Relaxed surfaces of ThCa2GeMo2O12 (I41/a)

Miller indices refer to the conventional cell with roughly a = 5.2 Å, c = 34.5 Å. A slab's termination, or an adsorbate's site, needn't be the most stable one. Unless it was free, the lattice is the bulk crystal's, which may come from another functional.

A (001) slab (4 Ca, 2 Ge, 4 Mo, 24 O and 2 Th atoms), relaxed in r2SCAN:
36
Lattice="5.1864 0 0 0 5.1864 0 0 0 31.783" pbc="T T F"
O 3.748 3.077 7.825
O 1.439 4.702 7.825
Ca 0 1.297 8.848
Mo 2.593 3.89 8.839
O 3.472 0.089 9.643
O 1.715 2.504 9.643
O 4.248 2.715 10.651
O 0.939 5.064 10.651
Th 2.593 1.297 11.581
Ge 0 3.89 11.599
O 1.177 2.958 12.542
O 4.01 4.822 12.542
O 1.373 0.463 13.525
O 3.814 2.13 13.525
Mo 0 1.297 14.348
Ca 2.593 3.89 14.437
O 4.469 0.057 15.367
O 0.717 2.536 15.367
O 1.876 0.057 16.416
O 3.311 2.536 16.416
Ca 0 3.89 17.346
Mo 2.593 1.297 17.435
O 3.966 0.463 18.258
O 1.22 2.13 18.258
O 3.77 2.958 19.241
O 1.416 4.822 19.241
Th 0 1.297 20.202
Ge 2.593 3.89 20.184
O 1.655 2.715 21.132
O 3.532 5.064 21.132
O 0.878 0.089 22.14
O 4.308 2.504 22.14
Ca 2.593 1.297 22.935
Mo 0 3.89 22.944
O 1.154 3.077 23.957
O 4.032 4.702 23.957
